Relaxed structures: I41/amd WB(001) on P-6m2 WC(10-10)

4 cells of WB(001) on 5 of WC(10-10), with [100] along [1-21-6]; the film is strained by +4.0% and +1.4% in the plane and −1.8% along its normal. The learned potential PET-MAD placed the film on the substrate, for up to three pairs of terminations. DFT then relaxed up to 6 Å on each side of the interface, with the rest of the substrate held and the rest of the film rigid, and the same atoms of each slab alone.

The interface (24 B, 25 C and 49 W atoms), relaxed in r2SCAN+rVV10:
98
Lattice="-5.6658 2.9049 0 -2.8329 -5.8098 0 0 0 38.4" pbc="T T F"
W -5.668 -2.905 7.577
W -2.835 -2.905 7.577
W -5.668 0 7.577
W -2.835 0 7.577
W -0.002 0 7.577
C -4.253 -4.358 8.303
C -7.086 -1.453 8.303
C -4.253 -1.453 8.303
C -1.42 -1.453 8.303
C -4.253 1.452 8.303
W -2.834 -4.357 10.008
W -5.667 -1.452 10.008
W -2.834 -1.452 10.008
W -5.667 1.452 10.008
W -2.834 1.452 10.008
C -7.087 -2.905 10.864
C -4.254 -2.905 10.864
C -1.421 -2.905 10.864
C -4.254 0 10.864
C -1.421 0 10.864
W -5.666 -2.905 12.538
W -2.833 -2.905 12.538
W -5.666 0 12.538
W -2.833 0 12.538
W 0 0 12.538
C -4.249 -4.357 13.376
C -7.082 -1.452 13.376
C -4.249 -1.452 13.376
C -1.416 -1.452 13.376
C -4.249 1.452 13.376
W -5.666 -4.356 15.047
W -2.833 -4.359 15.047
W -5.665 -1.454 15.053
W -2.833 -1.452 15.053
W -5.667 1.454 15.053
C -7.082 -2.905 15.894
C -4.244 -2.903 15.876
C -1.424 -2.905 15.892
C -4.241 0 15.892
C -1.422 -0.002 15.876
W -5.665 -2.9 17.55
W -2.829 -2.902 17.559
W -5.666 0 17.553
W -2.836 -0.003 17.559
W -5.666 2.899 17.55
C -4.249 -4.357 18.216
C -4.282 -1.485 18.415
C -7.122 -1.431 18.405
C -1.384 -1.421 18.414
C -4.209 1.431 18.405
B -2.077 -3.647 19.767
B -4.947 -2.138 19.763
B -0.718 -0.768 19.762
B -3.588 0.742 19.767
W -7.082 -2.905 20.17
W -2.832 -1.453 20.174
W -4.249 -4.358 20.286
W -5.665 -0.001 20.429
W -2.151 -3.657 22.069
W -4.943 -2.201 22.067
W -0.722 -0.706 22.067
W -3.514 0.751 22.07
B -7.082 -2.905 22.697
B -2.833 -1.453 22.69
B -4.249 -4.358 22.767
B -5.665 -0.001 22.753
B -2.83 -5.087 23.784
B -5.668 -3.63 23.784
B -1.42 -2.182 23.765
B -4.245 -0.724 23.765
W -6.372 -1.464 24.449
W -4.959 1.462 24.449
W -3.539 -2.889 24.454
W -2.126 -0.018 24.454
W -2.833 -5.084 26.199
W -5.665 -3.632 26.199
W -1.416 -2.179 26.199
W -4.249 -0.727 26.199
B -3.541 -2.905 26.864
B -6.374 -1.453 26.864
B -2.125 0 26.864
B -4.957 1.452 26.864
B -4.249 -4.358 27.959
B -7.082 -2.905 27.959
B -2.833 -1.453 27.959
B -5.665 -0.001 27.959
W -2.122 -3.631 28.564
W -4.955 -2.178 28.564
W -0.705 -0.726 28.564
W -3.538 0.727 28.564
W -4.251 -4.36 30.359
W -7.084 -2.907 30.359
W -2.835 -1.455 30.359
W -5.668 -0.002 30.359
B -2.125 -3.634 30.826
B -4.958 -2.181 30.826
B -0.709 -0.729 30.826
B -3.542 0.724 30.826

The strained slab of I41/amd WB(001) alone (24 B and 24 W atoms), relaxed in r2SCAN+rVV10:
48
Lattice="-5.6658 2.9049 0 -2.8329 -5.8098 0 0 0 24" pbc="T T F"
B -2.123 -3.631 6.525
B -4.956 -2.178 6.525
B -0.706 -0.726 6.525
B -3.539 0.726 6.525
W -4.247 -4.357 6.954
W -7.08 -2.905 6.954
W -2.831 -1.452 6.955
W -5.664 0 6.955
W -2.123 -3.631 8.767
W -4.956 -2.179 8.767
W -0.706 -0.726 8.767
W -3.539 0.727 8.767
B -4.248 -4.357 9.381
B -7.08 -2.905 9.381
B -2.831 -1.452 9.38
B -5.664 0 9.38
B -2.831 -5.083 10.466
B -5.664 -3.631 10.466
B -1.415 -2.178 10.465
B -4.248 -0.726 10.465
W -3.539 -2.904 11.131
W -6.372 -1.452 11.131
W -2.123 0 11.131
W -4.956 1.452 11.131
W -2.831 -5.083 12.872
W -5.664 -3.631 12.872
W -1.415 -2.178 12.872
W -4.247 -0.726 12.872
B -3.539 -2.904 13.536
B -6.372 -1.452 13.536
B -2.123 0.001 13.536
B -4.956 1.453 13.536
B -4.248 -4.357 14.632
B -7.08 -2.904 14.632
B -2.831 -1.452 14.632
B -5.664 0.001 14.632
W -2.12 -3.63 15.236
W -4.953 -2.177 15.236
W -0.704 -0.725 15.236
W -3.537 0.728 15.236
W -4.25 -4.359 17.032
W -7.083 -2.906 17.032
W -2.833 -1.454 17.032
W -5.666 -0.001 17.032
B -2.124 -3.633 17.499
B -4.957 -2.18 17.499
B -0.707 -0.728 17.499
B -3.54 0.725 17.499
